Relaxed structures: I-42d CuGaSe2(110) on P-3m1 Ho2O2Se(0001)

2 cells of CuGaSe2(110) on 7 of Ho2O2Se(0001), with [1-1-1] along [1-100]; the film is strained by +4.8% and −4.9% in the plane and +0.6% along its normal. The learned potential PET-MAD placed the film on the substrate, for up to three pairs of terminations. DFT then relaxed up to 6 Å on each side of the interface, with the rest of the substrate held and the rest of the film rigid, and the same atoms of each slab alone.

The interface (24 Cu, 24 Ga, 42 Ho, 42 O and 69 Se atoms), relaxed in r2SCAN+rVV10:
201
Lattice="0 6.5639 0 -13.2638 -3.282 0 0 0 57.6" pbc="T T F"
O -9.474 -1.094 7.155
O -5.684 -1.094 7.155
O -11.369 2.188 7.155
O -7.579 2.188 7.155
O -3.79 2.188 7.155
O 0 2.188 7.155
O -1.895 5.47 7.155
Ho -11.37 -2.189 7.73
Ho -9.476 1.093 7.73
Ho -5.686 1.093 7.73
Ho -1.896 1.093 7.73
Ho -7.581 4.375 7.73
Ho -3.791 4.375 7.73
Ho -0.001 4.375 7.73
Se -11.37 0.002 9.73
Se -7.58 0.002 9.73
Se -3.79 0.002 9.73
Se -0.001 0.002 9.73
Se -9.475 3.284 9.73
Se -5.685 3.284 9.73
Se -1.895 3.284 9.73
Ho -9.478 -1.096 11.729
Ho -5.689 -1.095 11.729
Ho -11.373 2.187 11.729
Ho -7.583 2.187 11.729
Ho -3.794 2.187 11.729
Ho -0.004 2.187 11.729
Ho -1.899 5.468 11.729
O -11.369 -2.188 12.311
O -9.474 1.094 12.311
O -5.684 1.094 12.311
O -1.895 1.094 12.311
O -7.579 4.376 12.311
O -3.79 4.376 12.311
O 0 4.376 12.311
O -9.474 -1.094 14.003
O -5.684 -1.094 14.003
O -11.369 2.188 14.003
O -7.579 2.188 14.003
O -3.79 2.188 14.003
O 0 2.188 14.003
O -1.895 5.47 14.003
Ho -11.369 -2.188 14.564
Ho -9.474 1.094 14.564
Ho -5.684 1.094 14.564
Ho -1.895 1.094 14.564
Ho -7.579 4.376 14.564
Ho -3.79 4.376 14.564
Ho 0 4.376 14.564
Se -11.369 0 16.529
Se -7.579 0 16.529
Se -3.79 0 16.529
Se 0 0 16.529
Se -9.474 3.282 16.529
Se -5.684 3.282 16.529
Se -1.895 3.282 16.529
Ho -9.474 -1.094 18.494
Ho -5.684 -1.094 18.494
Ho -11.369 2.188 18.494
Ho -7.579 2.188 18.494
Ho -3.79 2.188 18.494
Ho 0 2.188 18.494
Ho -1.895 5.47 18.494
O -11.369 -2.188 19.055
O -9.474 1.094 19.055
O -5.684 1.094 19.055
O -1.895 1.094 19.055
O -7.579 4.376 19.055
O -3.79 4.376 19.055
O 0 4.376 19.055
O -9.474 -1.094 20.747
O -5.684 -1.094 20.747
O -11.369 2.188 20.747
O -7.579 2.188 20.747
O -3.79 2.188 20.747
O 0 2.188 20.747
O -1.895 5.47 20.747
Ho -11.369 -2.185 21.324
Ho -13.257 1.097 21.321
Ho -9.473 1.087 21.308
Ho -5.691 1.09 21.305
Ho -1.893 1.095 21.298
Ho -7.588 4.377 21.304
Ho -3.784 4.375 21.295
Se -3.731 0.003 23.221
Se -9.478 3.211 23.228
Se -5.698 3.288 23.17
Se -7.666 0.016 23.349
Se -0.064 0.007 23.327
Se -1.852 3.27 23.271
Se -11.31 0.024 23.393
Ho -5.622 -1.037 25.123
Ho -3.841 2.194 25.093
Ho -7.38 2.305 25.241
Ho -11.495 2.283 25.312
Ho 0.001 2.259 25.303
Ho -1.969 5.367 25.331
Ho -9.433 -1.575 25.357
O -3.853 4.285 25.527
O -11.503 -2.178 25.649
O -5.598 1.089 25.682
O -7.349 4.417 25.692
O -0.055 4.39 25.862
O -2.093 1.192 26.125
O -9.425 2.78 26.285
Se -9.727 0.073 27.828
Ga -2.189 0.874 28.052
Ga -9.035 2.379 28.071
Se -2.968 5.216 28.107
Se -13.059 -2.204 28.206
Se -6.603 2.869 28.18
Cu -11.936 -0.113 28.55
Cu -5.219 4.881 28.612
Cu -9.085 -0.789 30.011
Se -3.231 2.016 29.971
Se -6.606 -0.514 30.106
Se -13.173 1.092 30.133
Ga -5.673 1.723 30.054
Se -9.848 3.479 30.071
Ga -12.266 3.329 30.213
Cu -2.341 4.267 30.186
Se -9.846 0.269 32.046
Cu -2.365 0.992 31.984
Ga -12.285 0.069 32.131
Cu -8.918 2.53 32.096
Se -6.503 2.73 32.111
Ga -5.691 5.008 32.102
Se -3.252 5.285 32.118
Se -13.197 -2.174 32.156
Ga -8.988 -0.733 34.08
Se -6.54 -0.512 34.102
Se -13.172 1.129 34.102
Cu -5.633 1.735 34.103
Se -3.213 1.922 34.073
Cu -12.264 3.376 34.103
Se -9.845 3.563 34.073
Ga -2.356 4.19 34.08
Se -13.172 -2.152 36.066
Cu -12.264 0.094 36.068
Se -9.843 0.281 36.096
Ga -2.356 0.908 36.088
Ga -8.988 2.549 36.088
Se -6.54 2.771 36.066
Cu -5.632 5.017 36.068
Se -3.211 5.204 36.096
Cu -8.948 -0.726 38.082
Se -6.529 -0.54 38.052
Se -13.161 1.101 38.052
Ga -5.671 1.729 38.059
Se -3.224 1.949 38.081
Ga -12.303 3.37 38.059
Se -9.856 3.59 38.081
Cu -2.317 4.197 38.082
Se -9.856 0.309 40.045
Cu -2.316 0.914 40.047
Cu -8.948 2.555 40.047
Se -3.224 5.232 40.045
Se -13.159 -2.181 40.075
Ga -12.303 0.088 40.067
Se -6.527 2.742 40.075
Ga -5.672 5.011 40.067
Ga -8.987 -0.733 42.038
Se -3.213 1.922 42.031
Se -9.845 3.563 42.031
Ga -2.356 4.19 42.038
Se -6.54 -0.512 42.06
Se -13.172 1.129 42.06
Cu -5.633 1.735 42.061
Cu -12.264 3.376 42.061
Se -13.172 -2.152 44.024
Cu -12.264 0.094 44.026
Ga -2.356 0.908 44.046
Ga -8.988 2.549 44.046
Se -6.54 2.771 44.024
Cu -5.632 5.017 44.026
Se -9.843 0.281 44.054
Se -3.211 5.204 44.054
Se -6.505 -0.55 46.023
Se -13.137 1.091 46.023
Ga -5.686 1.728 46.024
Ga -12.318 3.369 46.024
Cu -8.93 -0.715 46.057
Se -3.233 1.954 46.055
Se -9.865 3.595 46.055
Cu -2.298 4.208 46.057
Se -13.191 -2.167 48.015
Ga -12.242 0.07 48.05
Se -9.817 0.379 48.012
Se -6.559 2.756 48.015
Ga -5.61 4.993 48.05
Se -3.185 5.302 48.012
Cu -2.442 1.149 48.211
Cu -9.074 2.79 48.211
Ga -8.79 -1.205 49.481
Cu -5.286 1.445 49.5
Cu -11.918 3.086 49.5
Ga -2.158 3.718 49.481
Se -6.503 -0.623 50.056
Se -13.135 1.018 50.056
Se -3.148 1.829 50.39
Se -9.78 3.47 50.39

The strained slab of I-42d CuGaSe2(110) alone (24 Cu, 24 Ga and 48 Se atoms), relaxed in r2SCAN+rVV10:
96
Lattice="0 6.5639 0 -13.2638 -3.282 0 0 0 35.84" pbc="T T F"
Se -9.802 0.193 6.594
Se -3.171 5.115 6.595
Se -13.144 -2.256 6.93
Se -6.512 2.667 6.93
Cu -11.923 -0.193 7.485
Ga -2.159 0.422 7.529
Ga -8.791 2.063 7.528
Cu -5.293 4.731 7.485
Cu -9.065 -0.5 8.75
Cu -2.432 4.422 8.751
Ga -5.615 1.711 8.935
Ga -12.246 3.352 8.935
Se -6.566 -0.527 8.978
Se -13.197 1.113 8.978
Se -3.185 2.02 8.979
Se -9.817 3.662 8.979
Se -9.869 0.299 10.92
Cu -2.306 0.918 10.931
Cu -8.938 2.559 10.931
Se -3.237 5.221 10.92
Se -13.146 -2.204 10.965
Ga -12.318 0.07 10.972
Se -6.514 2.719 10.965
Ga -5.686 4.994 10.971
Ga -8.991 -0.741 12.938
Se -3.216 1.913 12.93
Se -9.848 3.554 12.93
Ga -2.359 4.181 12.938
Se -6.543 -0.521 12.959
Se -13.175 1.12 12.959
Cu -5.636 1.726 12.961
Cu -12.268 3.367 12.961
Se -13.175 -2.161 14.924
Cu -12.267 0.085 14.926
Ga -2.359 0.899 14.945
Ga -8.991 2.541 14.945
Se -6.543 2.762 14.924
Cu -5.635 5.008 14.926
Se -9.846 0.272 14.954
Se -3.214 5.195 14.954
Cu -8.951 -0.735 16.94
Se -6.532 -0.548 16.909
Se -13.164 1.092 16.909
Ga -5.675 1.72 16.917
Se -3.227 1.94 16.938
Ga -12.306 3.361 16.917
Se -9.859 3.581 16.938
Cu -2.32 4.188 16.94
Se -13.162 -2.189 18.933
Ga -12.307 0.079 18.924
Se -9.859 0.3 18.903
Cu -2.319 0.905 18.905
Cu -8.951 2.546 18.905
Se -6.53 2.733 18.933
Ga -5.675 5.002 18.924
Se -3.227 5.223 18.903
Ga -8.991 -0.741 20.896
Se -6.543 -0.521 20.917
Se -13.175 1.12 20.917
Cu -5.636 1.726 20.919
Se -3.216 1.913 20.888
Cu -12.268 3.367 20.919
Se -9.848 3.554 20.888
Ga -2.359 4.181 20.896
Se -13.175 -2.161 22.882
Cu -12.267 0.085 22.884
Se -9.846 0.272 22.912
Ga -2.359 0.899 22.904
Ga -8.991 2.541 22.904
Se -6.543 2.762 22.882
Cu -5.635 5.008 22.884
Se -3.214 5.195 22.912
Cu -8.933 -0.724 24.915
Se -6.508 -0.558 24.88
Se -13.14 1.082 24.88
Ga -5.689 1.719 24.882
Se -3.236 1.946 24.913
Ga -12.322 3.36 24.882
Se -9.868 3.587 24.913
Cu -2.301 4.2 24.915
Se -13.194 -2.176 26.872
Ga -12.245 0.061 26.908
Se -9.82 0.37 26.87
Se -6.562 2.747 26.872
Ga -5.613 4.984 26.908
Se -3.188 5.293 26.87
Cu -2.445 1.14 27.069
Cu -9.077 2.781 27.069
Ga -8.793 -1.214 28.339
Ga -2.162 3.709 28.339
Cu -5.289 1.436 28.358
Cu -11.921 3.077 28.358
Se -6.506 -0.632 28.913
Se -13.138 1.009 28.913
Se -3.151 1.82 29.247
Se -9.783 3.461 29.247
